Relaxed structures: Imma BaAg2(011) on Cmcm BaPd(010)

5 cells of BaAg2(011) on 7 of BaPd(010), with [11-1] along [10-1]; the film is strained by +2.0% and −2.8% in the plane and +0.5% along its normal. The learned potential PET-MAD placed the film on the substrate, for up to three pairs of terminations. DFT then relaxed up to 6 Å on each side of the interface, with the rest of the substrate held and the rest of the film rigid, and the same atoms of each slab alone.

The interface (40 Ag, 48 Ba and 28 Pd atoms), relaxed in r2SCAN+rVV10:
116
Lattice="4.3947 4.611 0 -17.5788 13.8329 0 0 0 34.56" pbc="T T F"
Ba -6.592 5.771 6.848
Ba -2.197 5.771 6.848
Ba 2.198 5.771 6.848
Ba -10.986 10.382 6.848
Ba -6.592 10.382 6.848
Ba -15.381 14.993 6.848
Ba -10.986 14.993 6.848
Pd -4.398 3.467 7.828
Pd -0.003 3.467 7.828
Pd -8.793 8.078 7.828
Pd -4.398 8.078 7.828
Pd -13.187 12.689 7.828
Pd -8.793 12.689 7.828
Pd -13.187 17.3 7.828
Pd 0.003 1.16 9.329
Pd -4.391 5.771 9.329
Pd 0.003 5.771 9.329
Pd -13.181 10.382 9.329
Pd -8.786 10.382 9.329
Pd -4.391 10.382 9.329
Pd -13.181 14.993 9.329
Ba -2.2 3.462 10.168
Ba 2.195 3.462 10.168
Ba -6.594 8.073 10.168
Ba -2.2 8.073 10.168
Ba -15.384 12.684 10.168
Ba -10.989 12.684 10.168
Ba -6.594 12.684 10.168
Ba -0.033 1.188 12.75
Ba -4.332 5.799 12.691
Ba -4.391 10.465 12.697
Ba -8.761 14.908 12.732
Ba -13.19 15.053 12.667
Ba -0.004 5.707 12.79
Ba -8.814 10.359 12.835
Pd -15.388 12.686 13.443
Pd -2.156 8.078 13.454
Pd -6.528 8.164 13.514
Pd -11.015 12.633 13.508
Pd -2.227 3.435 13.607
Pd 2.203 3.501 13.591
Pd -6.609 12.72 13.7
Pd -6.376 5.908 15.102
Pd -6.59 10.407 15.219
Pd -10.988 14.995 15.207
Pd -15.308 15.063 15.157
Pd 2.059 5.716 15.302
Pd -2.211 5.706 15.378
Pd -11.081 10.216 15.595
Ba -13.224 12.735 15.68
Ba -0.13 8.133 15.848
Ba -4.103 8.261 15.86
Ba -8.653 7.93 16.04
Ba -9.081 12.637 16.01
Ba -12.999 17.357 15.965
Ba -0.147 3.279 16.076
Ag -11.532 14.499 17.954
Ag -2.239 5.095 18.147
Ag -10.198 9.734 18.303
Ba -6.988 10.891 18.488
Ba 0.985 6.225 18.558
Ba -5.42 6.27 18.587
Ba -14.93 15.414 18.573
Ba -13.003 11.071 18.743
Ag 3.873 4.999 18.874
Ag -4.1 9.594 18.938
Ag -2.125 7.675 19.275
Ag -9.983 12.456 19.319
Ag -0.505 3.152 19.52
Ag -11.835 16.866 19.463
Ag -8.469 7.764 19.561
Ag -4.194 4.092 20.702
Ag 1.897 4.051 20.838
Ag -7.662 13.323 20.77
Ag -6.07 8.679 20.855
Ag -14.019 13.282 20.953
Ag -2.413 2.197 21.836
Ba -1.228 5.456 21.821
Ag -4.221 6.763 21.844
Ba -9.114 10.109 21.831
Ag -5.871 11.417 21.826
Ba -10.9 14.553 21.796
Ag -13.829 16.016 21.85
Ba 0.574 0.802 21.937
Ba -2.911 9.946 21.938
Ag -12.162 11.363 21.954
Ba -4.197 4.115 24.285
Ba 1.955 4.115 24.285
Ba -5.955 8.726 24.285
Ba -13.866 13.337 24.285
Ba -7.713 13.337 24.285
Ag -1.177 2.733 24.409
Ag -9.087 7.344 24.409
Ag -2.934 7.344 24.409
Ag -10.845 11.955 24.409
Ag -12.603 16.566 24.409
Ag 0.67 0.82 25.397
Ag -1.088 5.431 25.397
Ag -8.998 10.042 25.397
Ag -2.846 10.042 25.397
Ag -10.756 14.653 25.397
Ag -4.937 6.47 26.692
Ag 1.215 6.47 26.692
Ag -12.848 11.081 26.692
Ag -6.695 11.081 26.692
Ag -14.606 15.692 26.692
Ag -3.041 4.571 27.326
Ag 3.112 4.571 27.326
Ag -10.951 9.182 27.326
Ag -4.799 9.182 27.326
Ag -12.709 13.793 27.326
Ba -0.058 3.161 27.772
Ba -7.969 7.772 27.772
Ba -1.816 7.772 27.772
Ba -9.726 12.383 27.772
Ba -11.484 16.994 27.772

The strained slab of Imma BaAg2(011) alone (40 Ag and 20 Ba atoms), relaxed in r2SCAN+rVV10:
60
Lattice="4.3947 4.611 0 -17.5788 13.8329 0 0 0 22.4" pbc="T T F"
Ba 0.87 6.381 6.549
Ba -13.198 10.988 6.545
Ba -7.038 10.99 6.548
Ba -14.952 15.605 6.546
Ba -5.285 6.384 6.552
Ag -2.296 4.981 6.98
Ag 3.856 4.979 6.983
Ag -10.211 9.593 6.98
Ag -4.055 9.592 6.984
Ag -11.966 14.202 6.984
Ag -0.404 3.081 7.616
Ag -8.319 7.693 7.623
Ag -2.161 7.693 7.616
Ag -10.066 12.305 7.605
Ag -11.829 16.915 7.616
Ag -4.256 4.123 8.911
Ag 1.896 4.122 8.912
Ag -6.017 8.735 8.915
Ag -13.926 13.344 8.909
Ag -7.772 13.347 8.908
Ag -2.421 2.204 9.922
Ag -4.18 6.816 9.92
Ag -12.096 11.425 9.926
Ag -5.934 11.431 9.919
Ag -13.845 16.037 9.918
Ba 0.597 0.815 10.028
Ba -1.164 5.426 10.027
Ba -9.076 10.045 10.025
Ba -2.921 10.036 10.03
Ba -10.833 14.643 10.031
Ba -4.151 4.136 12.369
Ba 2.001 4.136 12.369
Ba -5.909 8.747 12.369
Ba -13.819 13.358 12.369
Ba -7.667 13.358 12.369
Ag -1.13 2.754 12.493
Ag -9.041 7.365 12.493
Ag -2.888 7.365 12.493
Ag -10.799 11.976 12.493
Ag -12.556 16.587 12.493
Ag 0.717 0.841 13.481
Ag -1.041 5.452 13.481
Ag -8.952 10.063 13.481
Ag -2.799 10.063 13.481
Ag -10.71 14.674 13.481
Ag -4.891 6.491 14.776
Ag 1.261 6.491 14.776
Ag -12.802 11.102 14.776
Ag -6.649 11.102 14.776
Ag -14.559 15.713 14.776
Ag -2.994 4.592 15.41
Ag 3.158 4.592 15.41
Ag -10.905 9.203 15.41
Ag -4.752 9.203 15.41
Ag -12.663 13.814 15.41
Ba -0.012 3.182 15.855
Ba -7.922 7.793 15.855
Ba -1.77 7.793 15.855
Ba -9.68 12.404 15.855
Ba -11.438 17.015 15.855
